Relaxed point defects in Sc2BeS4 (Pnma)

Each is one defect in a periodic cell, named by the atoms that it adds and removes. Nearby atoms may have rearranged, and its site needn't be the most stable one. Unless it was free, the lattice is the bulk crystal's, which may come from another functional.

S in place of one Sc atom (Be16S65Sc31, charge -3), loosely relaxed in r2SCAN:
112
Lattice="0 -7.3674 -11.7348 0 7.3674 -11.7348 12.6595 -7.3674 0" pbc="T T T"
Be 11.548 -5.511 -21.117
Sc 6.324 -3.672 -20.505
Be 1.025 -1.866 -19.903
S 11.716 -9.239 -19.089
S 5.184 -5.529 -19.126
S 2.036 -3.569 -19.083
S 8.41 -7.499 -19.035
S 11.521 -5.521 -19.005
S 8.43 -3.518 -19.027
S 1.981 -0.224 -19.021
S 5.499 -1.876 -18.906
Be 7.466 -1.821 -18.166
Sc 12.648 -7.377 -17.596
Sc 9.374 -5.501 -17.622
Sc 3.239 -1.812 -17.596
Be 5.185 -5.525 -17.043
S 7.177 -5.522 -16.263
S 4.221 -3.825 -16.195
S 1.086 -1.859 -16.155
S 4.234 0.165 -16.166
S 10.544 -7.197 -16.072
S 10.587 -3.816 -16.104
S 7.51 -1.785 -16.088
S 0.845 1.845 -16.045
Be 11.54 -5.504 -15.226
Sc 6.355 -3.623 -14.769
Sc 9.636 -9.2 -14.652
Sc 6.317 -7.37 -14.691
Sc 9.669 -1.836 -14.668
Sc 6.318 0.02 -14.67
Sc 3.028 -5.505 -14.634
Sc 3.004 1.876 -14.642
Be 1.095 -1.848 -14.081
S 5.279 -5.403 -13.376
S 11.788 -9.223 -13.251
S 11.812 -1.81 -13.271
S 5.189 1.848 -13.257
S 8.4 -10.893 -13.163
S 5.44 -9.272 -13.213
S 2.082 -7.476 -13.178
S 2.068 -3.533 -13.225
S 8.413 -3.511 -13.181
S 5.478 -1.823 -13.16
S 2.085 -0.152 -13.242
S 8.414 -0.144 -13.157
S 2.105 3.874 -13.2
S 11.5 -12.884 -13.127
S 8.376 -7.522 -13.141
S 11.519 -5.528 -13.145
Be 7.374 -9.228 -12.302
Be 7.429 -1.831 -12.295
Sc 0.007 3.694 -11.762
Sc 9.343 -5.504 -11.743
Sc 3.329 -1.897 -11.679
Sc 0.012 -0.007 -11.739
Sc 9.335 1.858 -11.738
Sc 12.655 -14.672 -11.645
Sc 0.011 -3.733 -11.645
Sc 3.282 -9.087 -11.511
Be 5.4 -5.172 -11.305
Be 5.203 1.854 -11.169
S 4.861 -7.186 -11.021
S 4.281 -3.773 -10.353
S 7.272 -5.409 -10.303
S 1.125 -1.821 -10.307
S 4.229 0.168 -10.305
S 7.166 1.852 -10.342
S 4.246 3.534 -10.286
S 0.978 5.48 -10.272
S 10.531 -11.186 -10.219
S 7.438 -9.229 -10.2
S 10.568 -7.201 -10.237
S 0.817 -5.513 -10.151
S 10.571 -3.83 -10.235
S 7.44 -1.824 -10.207
S 10.517 0.168 -10.214
S 0.846 1.847 -10.187
S 3.588 -7.518 -9.465
Be 11.539 -5.513 -9.364
Sc 9.602 -9.177 -8.824
Sc 6.122 -7.352 -8.822
Sc 6.225 -3.703 -8.758
Sc 9.595 -1.849 -8.829
Sc 6.319 -0.004 -8.803
Sc 3.008 1.853 -8.778
Be 1.114 -1.836 -8.197
S 11.778 -9.184 -7.404
S 5.278 -5.501 -7.369
S 2.081 -3.486 -7.378
S 2.061 -0.103 -7.353
S 8.38 -7.504 -7.34
S 11.512 -5.526 -7.272
S 8.409 -3.5 -7.29
S 5.467 -1.798 -7.217
Be 7.443 -1.819 -6.429
Sc 9.307 -5.528 -5.928
Sc 0.076 -3.671 -5.92
Sc 3.237 -1.891 -5.893
Sc 12.642 -7.363 -5.849
Sc 12.623 -3.696 -5.834
Be 5.236 -5.529 -5.348
S 7.207 -5.533 -4.461
S 4.244 -3.843 -4.45
S 10.546 -7.197 -4.364
S 1.116 -1.817 -4.426
S 4.216 0.163 -4.432
S 10.533 -3.844 -4.35
S 7.473 -1.831 -4.345
S 0.828 1.842 -4.276
Be 11.507 -5.519 -3.468
Sc 6.325 -3.696 -2.961
Be 1.137 -1.809 -2.333

S in place of one Sc atom (Be16S65Sc31, charge -2, atomic moments summing to 0.7 μB), loosely relaxed in r2SCAN:
112
Lattice="0 -7.3674 -11.7348 0 7.3674 -11.7348 12.6595 -7.3674 0" pbc="T T T"
Sc 3.234 -1.814 -23.354
Be 11.573 -5.521 -21.128
Sc 6.316 -3.663 -20.511
Be 1.04 -1.875 -19.923
S 11.743 -9.231 -19.108
S 5.183 -5.518 -19.125
S 2.054 -3.563 -19.09
S 2.026 -0.22 -19.07
S 8.412 -7.491 -19.03
S 11.526 -5.524 -19.018
S 8.432 -3.522 -19.041
S 5.521 -1.876 -18.876
Be 7.497 -1.834 -18.149
Sc 12.647 -7.365 -17.609
Sc 9.377 -5.496 -17.624
Sc 3.265 -1.833 -17.573
Be 5.189 -5.528 -17.037
S 7.178 -5.516 -16.246
S 4.221 -3.836 -16.172
S 1.098 -1.844 -16.173
S 4.244 0.164 -16.174
S 10.557 -7.2 -16.088
S 10.586 -3.815 -16.11
S 7.5 -1.802 -16.076
S 0.849 1.847 -16.061
Be 11.543 -5.503 -15.24
Sc 9.636 -9.197 -14.653
Sc 6.321 -7.367 -14.689
Sc 6.347 -3.629 -14.735
Sc 9.658 -1.837 -14.674
Sc 6.326 0.017 -14.668
Sc 3.01 1.855 -14.661
Sc 3.006 -5.518 -14.635
Be 1.099 -1.844 -14.091
S 11.795 -9.225 -13.26
S 5.26 -5.437 -13.315
S 11.786 -1.824 -13.273
S 5.19 1.85 -13.26
S 8.395 -10.88 -13.152
S 5.441 -9.236 -13.169
S 2.04 -7.511 -13.229
S 11.518 -5.533 -13.154
S 2.075 -3.53 -13.232
S 8.407 -3.513 -13.169
S 2.081 -0.148 -13.247
S 8.414 -0.14 -13.157
S 2.075 3.852 -13.231
S 11.495 -12.877 -13.133
S 8.385 -7.511 -13.147
S 5.477 -1.818 -13.149
Be 7.388 -9.207 -12.291
Be 7.431 -1.821 -12.288
Sc 9.353 -5.507 -11.757
Sc 12.639 -3.684 -11.759
Sc 12.637 -14.672 -11.671
Sc 0.022 -3.734 -11.655
Sc 3.32 -1.876 -11.687
Sc 0.007 -0.011 -11.741
Sc 9.334 1.862 -11.742
Be 5.429 -5.094 -11.268
Be 5.203 1.842 -11.173
S 4.52 -7.084 -11.006
S 7.246 -5.437 -10.298
S 4.294 -3.725 -10.326
S 1.123 -1.819 -10.312
S 4.234 0.162 -10.302
S 7.166 1.862 -10.339
S 4.237 3.519 -10.302
S 0.993 5.491 -10.3
S 10.544 -11.189 -10.221
S 7.409 -9.178 -10.196
S 10.562 -7.202 -10.24
S 0.848 -5.534 -10.171
S 10.562 -3.832 -10.233
S 7.451 -1.819 -10.2
S 10.521 0.17 -10.217
S 0.838 1.847 -10.19
Be 11.534 -5.516 -9.362
S 3.761 -7.824 -9.332
Sc 9.616 -9.189 -8.837
Sc 9.603 -1.836 -8.824
Sc 6.32 0.003 -8.797
Sc 3.004 1.839 -8.781
Sc 6.232 -7.3 -8.749
Sc 6.239 -3.668 -8.74
Be 1.116 -1.834 -8.203
S 11.775 -9.18 -7.417
S 5.267 -5.495 -7.375
S 2.082 -3.483 -7.382
S 2.057 -0.102 -7.353
S 8.409 -7.51 -7.317
S 11.509 -5.518 -7.272
S 8.415 -3.49 -7.281
S 5.47 -1.786 -7.205
Be 7.444 -1.808 -6.417
Sc 12.633 -7.361 -5.856
Sc 9.319 -5.504 -5.904
Sc 0.07 -3.671 -5.937
Sc 3.232 -1.887 -5.895
Sc 12.634 -3.691 -5.844
Be 5.236 -5.517 -5.342
S 7.202 -5.518 -4.454
S 10.543 -7.194 -4.364
S 4.244 -3.836 -4.443
S 10.545 -3.831 -4.35
S 1.099 -1.825 -4.445
S 4.218 0.163 -4.423
S 7.471 -1.826 -4.333
S 0.826 1.844 -4.287
Be 11.509 -5.517 -3.472
Sc 6.319 -3.678 -2.947
Be 1.09 -1.831 -2.365

Be in place of one S atom (Be17S63Sc32, charge +2), relaxed in r2SCAN:
112
Lattice="0 -7.3674 -11.7348 0 7.3674 -11.7348 12.6595 -7.3674 0" pbc="T T T"
Be 11.517 -5.518 -21.078
Sc 6.287 -3.667 -20.56
Be 1.193 -1.895 -19.99
S 11.894 -9.148 -19.173
S 5.19 -5.492 -19.12
S 2.06 -3.587 -19.096
S 8.439 -7.507 -19.022
S 11.532 -5.516 -18.996
S 8.33 -3.484 -19.015
S 2.256 -0.139 -19.045
S 5.375 -1.663 -18.924
Be 4.319 0.178 -18.452
Be 7.427 -1.772 -18.13
Sc 12.646 -7.334 -17.553
Sc 9.338 -5.491 -17.618
Sc 3.207 -2.098 -17.457
Be 5.236 -5.57 -17.03
S 4.214 0.101 -16.3
S 7.191 -5.537 -16.2
S 1.07 -1.856 -16.168
S 10.566 -7.197 -16.098
S 4.274 -3.893 -16.117
S 10.568 -3.824 -16.099
S 7.453 -1.851 -16.063
S 0.847 1.86 -16.038
Be 11.529 -5.509 -15.215
Sc 9.627 -9.198 -14.676
Sc 6.327 -7.371 -14.651
Sc 9.653 -1.83 -14.693
Sc 6.358 0.002 -14.691
Sc 2.997 1.881 -14.657
Sc 3.005 -5.558 -14.614
Sc 6.369 -3.705 -14.615
Be 1.112 -1.852 -14.078
S 11.8 -9.208 -13.271
S 11.813 -1.847 -13.282
S 2.106 -0.156 -13.253
S 5.185 1.826 -13.307
S 8.397 -10.9 -13.186
S 2.087 -7.527 -13.224
S 5.198 -5.532 -13.229
S 2.096 -3.537 -13.215
S 8.417 -0.121 -13.195
S 2.1 3.843 -13.244
S 11.53 -12.888 -13.137
S 5.465 -9.232 -13.136
S 8.41 -7.519 -13.146
S 11.531 -5.521 -13.132
S 8.439 -3.508 -13.143
S 5.481 -1.828 -13.129
Be 7.428 -9.216 -12.313
Be 7.454 -1.809 -12.322
Sc 9.351 1.87 -11.765
Sc 12.653 -11.044 -11.731
Sc 3.321 -9.205 -11.717
Sc 9.374 -5.522 -11.746
Sc 3.31 -1.835 -11.713
Sc 0.004 0.002 -11.733
Sc 12.649 -0.004 -11.741
Sc 0.009 3.682 -11.725
Be 5.206 1.844 -11.203
Be 5.216 -5.508 -11.144
S 7.168 1.889 -10.351
S 4.247 -7.19 -10.269
S 7.184 -5.484 -10.305
S 1.138 -1.841 -10.329
S 4.27 0.148 -10.309
S 4.219 3.525 -10.312
S 1.158 5.537 -10.321
S 10.559 -11.196 -10.219
S 7.438 -9.201 -10.211
S 10.567 -7.215 -10.226
S 0.84 -5.535 -10.162
S 4.274 -3.83 -10.222
S 10.582 -3.826 -10.224
S 7.508 -1.762 -10.228
S 10.559 0.169 -10.237
S 0.852 1.84 -10.182
Be 11.54 -5.525 -9.36
Sc 6.374 -7.356 -8.878
Sc 6.428 -3.535 -8.896
Sc 9.638 -9.213 -8.802
Sc 2.962 -5.492 -8.82
Sc 9.697 -1.814 -8.804
Sc 6.347 0.055 -8.772
Sc 3.018 1.8 -8.809
Be 1.117 -1.846 -8.248
S 11.805 -9.203 -7.418
S 2.098 -3.539 -7.366
S 2.089 -0.16 -7.377
S 8.388 -7.491 -7.307
S 11.517 -5.525 -7.276
S 8.416 -3.518 -7.312
S 5.49 -1.854 -7.266
Be 7.457 -1.827 -6.424
Sc 12.654 -11.032 -5.864
Sc 9.355 -5.519 -5.894
Sc 12.593 -3.693 -5.862
Sc 3.303 -1.827 -5.858
Sc 0.002 0.009 -5.859
Be 5.194 -5.521 -5.385
S 7.126 -5.535 -4.588
S 4.234 -3.883 -4.524
S 1.138 -1.831 -4.464
S 10.564 -7.205 -4.371
S 10.54 -3.835 -4.358
S 4.24 0.139 -4.425
S 7.455 -1.837 -4.342
S 0.848 1.86 -4.314
Be 11.539 -5.52 -3.49
Sc 6.321 -3.693 -2.974
Be 1.117 -1.842 -2.381

Be in place of one S atom (Be17S63Sc32, charge +4), loosely relaxed in r2SCAN:
112
Lattice="0 -7.3674 -11.7348 0 7.3674 -11.7348 12.6595 -7.3674 0" pbc="T T T"
Sc 12.619 -7.361 -23.378
Be 11.555 -5.537 -21.064
Sc 6.356 -3.706 -20.471
Be 1.12 -1.856 -19.98
S 11.819 -9.2 -19.16
S 2.121 -0.146 -19.156
S 5.172 -5.549 -19.069
S 2.099 -3.516 -19.091
S 8.41 -7.535 -19.002
S 11.565 -5.513 -18.987
S 8.436 -3.549 -19.014
S 5.509 -1.811 -18.974
Be 7.476 -1.892 -18.11
Sc 9.402 -5.549 -17.637
Sc 0.001 -3.656 -17.61
Sc 3.299 -1.812 -17.599
Sc 0.002 -0.004 -17.587
Sc 12.601 -3.668 -17.51
Be 5.235 -5.481 -17.003
S 7.209 -5.448 -16.255
S 4.265 -3.799 -16.178
S 1.148 -1.833 -16.188
S 4.26 0.122 -16.166
S 10.569 -7.239 -16.08
S 10.544 -3.857 -16.049
S 7.466 -1.836 -16.033
S 0.836 1.834 -16.034
Be 11.529 -5.551 -15.195
Sc 6.679 -7.318 -14.784
Sc 2.883 -5.247 -14.726
Sc 6.355 -3.634 -14.668
Sc 3.024 1.759 -14.689
Sc 9.705 -9.265 -14.647
Sc 9.649 -1.847 -14.635
Sc 6.329 -0.002 -14.618
Be 1.109 -1.797 -14.1
Be 4.182 -7.548 -13.825
S 5.127 -5.648 -13.281
S 1.967 3.721 -13.291
S 11.819 -9.198 -13.245
S 2.224 -7.562 -13.211
S 2.082 -3.481 -13.185
S 11.835 -1.793 -13.248
S 2.082 -0.139 -13.202
S 5.18 1.854 -13.243
S 11.551 -12.897 -13.089
S 8.341 -10.872 -13.113
S 5.394 -9.092 -13.112
S 8.477 -7.535 -13.108
S 11.498 -5.526 -13.104
S 8.384 -3.556 -13.122
S 5.463 -1.882 -13.074
S 8.41 -0.17 -13.121
Be 7.493 -9.163 -12.219
Be 7.437 -1.849 -12.245
Sc 3.192 5.133 -11.8
Sc 12.643 -11.032 -11.69
Sc 12.654 -7.347 -11.686
Sc 9.362 -5.514 -11.696
Sc 12.566 -3.693 -11.679
Sc 3.292 -1.776 -11.664
Sc 9.328 1.841 -11.742
Be 5.43 -5.068 -11.349
Be 5.236 1.818 -11.153
S 7.093 -5.59 -10.354
S 4.17 -3.919 -10.293
S 1.127 -1.826 -10.281
S 4.233 0.165 -10.264
S 7.186 1.835 -10.309
S 4.264 3.512 -10.254
S 1.19 5.524 -10.339
S 10.57 -11.227 -10.211
S 7.408 -9.172 -10.151
S 10.554 -7.213 -10.187
S 0.889 -5.528 -10.163
S 10.533 -3.842 -10.179
S 7.429 -1.869 -10.163
S 10.57 0.153 -10.198
S 0.833 1.864 -10.146
Be 11.531 -5.532 -9.311
Sc 9.686 -9.259 -8.824
Sc 9.62 -1.846 -8.773
Sc 6.323 -0.005 -8.765
Sc 6.301 -3.677 -8.741
Sc 2.985 1.828 -8.732
Sc 6.582 -7.357 -8.574
Sc 2.867 -5.349 -8.575
Be 1.089 -1.766 -8.208
S 11.798 -9.205 -7.381
S 5.15 -5.586 -7.429
S 8.393 -3.568 -7.285
S 2.057 -3.455 -7.288
S 2.098 -0.134 -7.292
S 8.539 -7.573 -7.187
S 11.52 -5.515 -7.232
S 5.458 -1.85 -7.201
Be 7.449 -1.866 -6.423
Sc 12.622 -7.369 -5.845
Sc 9.379 -5.495 -5.812
Sc 3.315 -1.828 -5.773
Be 5.199 -5.554 -5.315
S 7.164 -5.54 -4.475
S 4.23 -3.857 -4.432
S 1.131 -1.817 -4.423
S 10.564 -7.214 -4.303
S 10.593 -3.838 -4.319
S 7.508 -1.89 -4.334
S 0.825 1.841 -4.304
S 4.28 0.123 -4.22
Be 11.526 -5.538 -3.433
Sc 6.315 -3.722 -2.954
Be 1.099 -1.876 -2.374

Be in place of one S atom (Be17S63Sc32, charge -2, atomic moments summing to 1.2 μB), relaxed in r2SCAN:
112
Lattice="0 -7.3674 -11.7348 0 7.3674 -11.7348 12.6595 -7.3674 0" pbc="T T T"
Be 11.58 -5.527 -21.109
Sc 6.324 -3.65 -20.538
Be 1.11 -1.837 -19.972
S 11.795 -9.211 -19.164
S 5.2 -5.526 -19.133
S 2.083 -3.538 -19.11
S 2.085 -0.155 -19.106
S 8.41 -7.519 -19.029
S 11.535 -5.527 -19.017
S 8.411 -3.537 -19.028
S 5.474 -1.827 -18.977
Be 7.438 -1.836 -18.168
Sc 9.361 -5.531 -17.628
Sc 3.313 -1.819 -17.611
Sc 0.011 -0.006 -17.615
Be 5.21 -5.526 -17.054
S 7.185 -5.527 -16.23
S 4.238 -3.836 -16.186
S 1.125 -1.85 -16.199
S 10.572 -7.219 -16.101
S 10.57 -3.836 -16.101
S 7.459 -1.834 -16.082
S 4.207 0.124 -16.117
S 0.857 1.84 -16.055
Be 11.551 -5.527 -15.237
Sc 9.633 -9.228 -14.692
Sc 6.328 -7.379 -14.678
Sc 3.025 -5.528 -14.668
Sc 6.328 -3.674 -14.68
Sc 9.634 -1.827 -14.691
Sc 6.315 0.018 -14.677
Sc 3.039 1.839 -14.64
Be 1.109 -1.848 -14.113
S 11.799 -9.226 -13.289
S 2.085 -7.517 -13.256
S 5.197 -5.525 -13.283
S 2.086 -3.538 -13.257
S 11.8 -1.83 -13.288
S 8.424 -10.905 -13.162
S 8.426 -7.527 -13.186
S 11.539 -5.527 -13.152
S 8.426 -3.528 -13.186
S 2.078 -0.164 -13.234
S 8.422 -0.151 -13.163
S 5.202 1.84 -13.243
S 2.079 3.843 -13.234
S 11.527 -12.896 -13.145
S 5.484 -9.209 -13.113
S 5.484 -1.845 -13.116
Be 7.455 -9.214 -12.293
Be 7.453 -1.842 -12.293
Sc 9.346 -5.53 -11.764
Sc 3.317 -9.186 -11.714
Sc 0.013 -7.35 -11.713
Sc 0.011 -3.706 -11.715
Sc 3.317 -1.866 -11.715
Sc -0.001 -0.014 -11.741
Sc 9.354 1.837 -11.739
Sc -0.001 3.694 -11.74
Be 5.21 -5.526 -11.184
Be 5.219 1.84 -11.16
S 4.243 -7.229 -10.352
S 7.202 -5.528 -10.443
S 4.242 -3.823 -10.352
S 1.132 -1.846 -10.325
S 4.235 0.15 -10.307
S 7.184 1.84 -10.342
S 4.235 3.529 -10.309
S 1.133 5.524 -10.323
S 10.576 -11.209 -10.221
S 7.464 -9.21 -10.22
S 10.57 -7.215 -10.238
S 0.885 -5.527 -10.183
S 10.568 -3.841 -10.237
S 7.461 -1.848 -10.219
S 10.578 0.152 -10.221
S 0.854 1.84 -10.186
Be 11.541 -5.528 -9.367
Sc 9.599 -9.195 -8.826
Sc 6.311 -7.283 -8.821
Sc 6.311 -3.775 -8.819
Sc 9.598 -1.86 -8.827
Sc 6.323 -0.034 -8.802
Sc 3.03 1.838 -8.78
Sc 3.198 -5.527 -8.738
Be 1.11 -1.851 -8.239
S 11.796 -9.211 -7.43
S 2.085 -3.532 -7.373
S 2.082 -0.151 -7.376
S 8.438 -7.533 -7.286
Be 5.288 -5.53 -7.294
S 11.519 -5.528 -7.282
S 8.439 -3.523 -7.286
S 5.475 -1.861 -7.243
Be 7.437 -1.852 -6.432
Sc 12.645 -7.376 -5.877
Sc 9.297 -5.529 -5.919
Sc 0.011 -3.681 -5.88
Sc 12.644 -3.68 -5.878
Sc 3.316 -1.868 -5.88
Be 5.142 -5.524 -5.197
S 7.164 -5.526 -4.476
S 1.127 -1.838 -4.465
S 4.239 0.149 -4.451
S 10.555 -7.208 -4.371
S 4.207 -3.809 -4.38
S 10.553 -3.849 -4.37
S 7.458 -1.855 -4.346
S 0.844 1.84 -4.326
Be 11.531 -5.527 -3.498
Sc 6.315 -3.705 -2.939
Be 1.11 -1.84 -2.378

Be in place of one S atom (Be17S63Sc32, charge +3, atomic moments summing to 0.4 μB), loosely relaxed in r2SCAN:
112
Lattice="0 -7.3674 -11.7348 0 7.3674 -11.7348 12.6595 -7.3674 0" pbc="T T T"
Sc 12.616 -7.346 -23.383
Be 11.547 -5.518 -21.072
Sc 6.351 -3.71 -20.468
Be 1.115 -1.859 -19.954
S 11.809 -9.201 -19.144
S 5.177 -5.555 -19.055
S 2.089 -3.535 -19.081
S 2.105 -0.154 -19.135
S 8.419 -7.518 -19
S 11.566 -5.518 -18.995
S 8.431 -3.523 -19.001
S 5.462 -1.845 -18.969
Be 7.443 -1.856 -18.128
Sc 12.648 -11.023 -17.593
Sc 9.417 -5.524 -17.631
Sc 12.653 -3.676 -17.557
Sc 3.281 -1.808 -17.595
Sc 0.01 -0.002 -17.58
Be 5.242 -5.48 -16.989
S 7.217 -5.439 -16.242
S 4.265 -3.803 -16.167
S 1.137 -1.837 -16.175
S 4.258 0.13 -16.156
S 10.572 -7.218 -16.073
S 10.568 -3.835 -16.065
S 7.453 -1.847 -16.041
S 0.853 1.842 -16.023
Be 11.54 -5.53 -15.198
Sc 6.653 -7.313 -14.765
Sc 9.702 -9.251 -14.662
Sc 2.887 -5.28 -14.713
Sc 3.03 1.785 -14.662
Sc 6.347 -3.639 -14.632
Sc 9.644 -1.841 -14.646
Sc 6.336 0.004 -14.625
Be 1.109 -1.796 -14.092
Be 4.179 -7.558 -13.804
S 11.81 -9.191 -13.254
S 11.846 -1.789 -13.265
S 2.214 -7.542 -13.218
S 5.114 -5.668 -13.245
S 2.079 -3.489 -13.191
S 2.084 -0.134 -13.202
S 5.195 1.855 -13.236
S 2.024 3.765 -13.242
S 11.538 -12.893 -13.1
S 8.352 -10.867 -13.119
S 5.391 -9.107 -13.123
S 8.488 -7.532 -13.108
S 11.523 -5.513 -13.109
S 8.401 -3.546 -13.132
S 5.468 -1.857 -13.08
S 8.422 -0.159 -13.123
Be 7.445 -1.842 -12.252
Be 7.521 -9.163 -12.219
Sc 12.629 -11.024 -11.686
Sc 12.656 -7.354 -11.688
Sc 9.376 -5.503 -11.693
Sc 12.592 -3.679 -11.69
Sc 3.301 -1.79 -11.671
Sc 9.335 1.849 -11.729
Sc 3.229 5.236 -11.696
Be 5.302 -5.326 -11.203
Be 5.234 1.807 -11.151
S 7.139 -5.56 -10.348
S 4.212 -3.868 -10.296
S 1.133 -1.829 -10.293
S 4.233 0.156 -10.262
S 7.186 1.831 -10.312
S 1.156 5.536 -10.311
S 10.554 -11.202 -10.202
S 7.405 -9.199 -10.168
S 10.562 -7.206 -10.191
S 0.871 -5.516 -10.181
S 10.556 -3.823 -10.18
S 7.452 -1.856 -10.172
S 10.571 0.16 -10.2
S 0.846 1.864 -10.151
S 4.256 3.498 -10.25
Be 11.541 -5.522 -9.316
Sc 9.643 -9.208 -8.802
Sc 6.33 -3.68 -8.765
Sc 9.623 -1.84 -8.77
Sc 6.326 -0.013 -8.762
Sc 6.408 -7.354 -8.681
Sc 2.97 -5.445 -8.695
Sc 2.989 1.811 -8.721
Be 1.105 -1.818 -8.213
S 11.797 -9.216 -7.4
S 5.173 -5.538 -7.38
S 8.417 -3.551 -7.28
S 2.085 -3.515 -7.341
S 2.089 -0.149 -7.312
S 8.438 -7.525 -7.249
S 11.524 -5.525 -7.238
S 5.473 -1.859 -7.204
Be 7.46 -1.855 -6.425
Sc 12.624 -7.394 -5.854
Sc 9.358 -5.526 -5.849
Sc 3.298 -1.867 -5.824
Be 5.207 -5.543 -5.288
S 7.175 -5.532 -4.464
S 4.229 -3.847 -4.416
S 1.141 -1.835 -4.43
S 10.554 -7.225 -4.328
S 10.57 -3.847 -4.329
S 7.509 -1.879 -4.334
S 0.817 1.828 -4.302
S 4.272 0.111 -4.221
Be 11.509 -5.545 -3.446
Sc 6.318 -3.718 -2.95
Be 1.11 -1.895 -2.377

Be in place of one S atom (Be17S63Sc32, charge +1, atomic moments summing to 0.6 μB), loosely relaxed in r2SCAN:
112
Lattice="0 -7.3674 -11.7348 0 7.3674 -11.7348 12.6595 -7.3674 0" pbc="T T T"
Be 11.546 -5.519 -21.084
Sc 6.28 -3.606 -20.558
Be 1.184 -1.901 -19.984
S 11.878 -9.156 -19.179
S 5.202 -5.489 -19.127
S 2.056 -3.594 -19.102
S 8.429 -7.514 -19.021
S 11.535 -5.52 -18.999
S 8.329 -3.48 -19.015
S 2.246 -0.143 -19.036
S 5.365 -1.678 -18.906
Be 4.296 0.133 -18.419
Be 7.43 -1.768 -18.133
Sc 9.345 -5.496 -17.622
Sc 0.004 0.023 -17.572
Sc 3.2 -2.084 -17.456
Be 5.237 -5.568 -17.037
S 4.206 0.094 -16.27
S 7.195 -5.538 -16.206
S 1.052 -1.86 -16.163
S 10.572 -7.201 -16.104
S 4.272 -3.899 -16.119
S 10.571 -3.823 -16.098
S 7.452 -1.851 -16.064
S 0.855 1.857 -16.047
Be 11.538 -5.513 -15.221
Sc 9.63 -9.195 -14.674
Sc 6.328 -7.377 -14.655
Sc 9.649 -1.826 -14.684
Sc 6.352 0.001 -14.693
Sc 2.999 1.877 -14.66
Sc 3.013 -5.556 -14.624
Sc 6.362 -3.707 -14.62
Be 1.102 -1.855 -14.079
S 11.796 -9.22 -13.262
S 11.814 -1.831 -13.278
S 2.1 -0.152 -13.264
S 5.187 1.831 -13.305
S 2.106 3.845 -13.25
S 8.398 -10.9 -13.178
S 2.088 -7.523 -13.229
S 8.412 -7.521 -13.155
S 5.2 -5.537 -13.236
S 2.097 -3.538 -13.227
S 8.412 -0.117 -13.189
S 11.528 -12.884 -13.132
S 5.469 -9.236 -13.136
S 11.54 -5.52 -13.139
S 8.439 -3.505 -13.147
S 5.48 -1.825 -13.135
Be 7.432 -9.21 -12.291
Be 7.451 -1.81 -12.309
Sc 3.325 -9.188 -11.715
Sc 0.007 -7.349 -11.715
Sc 9.366 -5.523 -11.746
Sc 0.013 -3.692 -11.707
Sc 3.316 -1.836 -11.723
Sc 0.005 0 -11.736
Sc 9.348 1.871 -11.747
Sc 0.008 3.688 -11.731
Be 5.213 1.853 -11.198
Be 5.225 -5.509 -11.149
S 7.212 -5.492 -10.369
S 4.249 -7.198 -10.292
S 4.262 -3.803 -10.298
S 1.146 -1.834 -10.329
S 4.265 0.157 -10.316
S 7.167 1.904 -10.34
S 4.216 3.534 -10.317
S 1.161 5.533 -10.318
S 10.564 -11.194 -10.21
S 7.415 -9.143 -10.198
S 10.572 -7.212 -10.224
S 10.582 -3.825 -10.223
S 7.475 -1.81 -10.218
S 10.563 0.168 -10.229
S 0.859 1.842 -10.181
S 0.877 -5.528 -10.147
Be 11.545 -5.524 -9.362
Sc 6.367 -3.649 -8.868
Sc 9.606 -9.192 -8.817
Sc 6.313 -7.249 -8.789
Sc 3.099 -5.483 -8.782
Sc 9.657 -1.828 -8.819
Sc 6.344 0.029 -8.788
Sc 3.031 1.808 -8.805
Be 1.116 -1.841 -8.248
S 11.8 -9.203 -7.425
S 2.102 -3.529 -7.368
S 2.087 -0.151 -7.379
S 8.395 -7.485 -7.287
S 11.518 -5.528 -7.279
S 8.418 -3.53 -7.304
S 5.483 -1.865 -7.26
Be 7.449 -1.84 -6.429
Sc 9.352 -5.516 -5.896
Sc 0.003 -3.667 -5.874
Sc 12.597 -3.693 -5.863
Sc 3.311 -1.829 -5.875
Sc 0 0.002 -5.862
Be 5.183 -5.535 -5.409
S 7.113 -5.543 -4.6
S 4.233 -3.893 -4.535
S 1.143 -1.835 -4.464
S 10.564 -7.206 -4.367
S 10.539 -3.837 -4.355
S 4.243 0.136 -4.43
S 7.46 -1.841 -4.345
S 0.848 1.856 -4.314
Be 11.539 -5.521 -3.484
Sc 6.325 -3.692 -2.98
Be 1.117 -1.838 -2.38
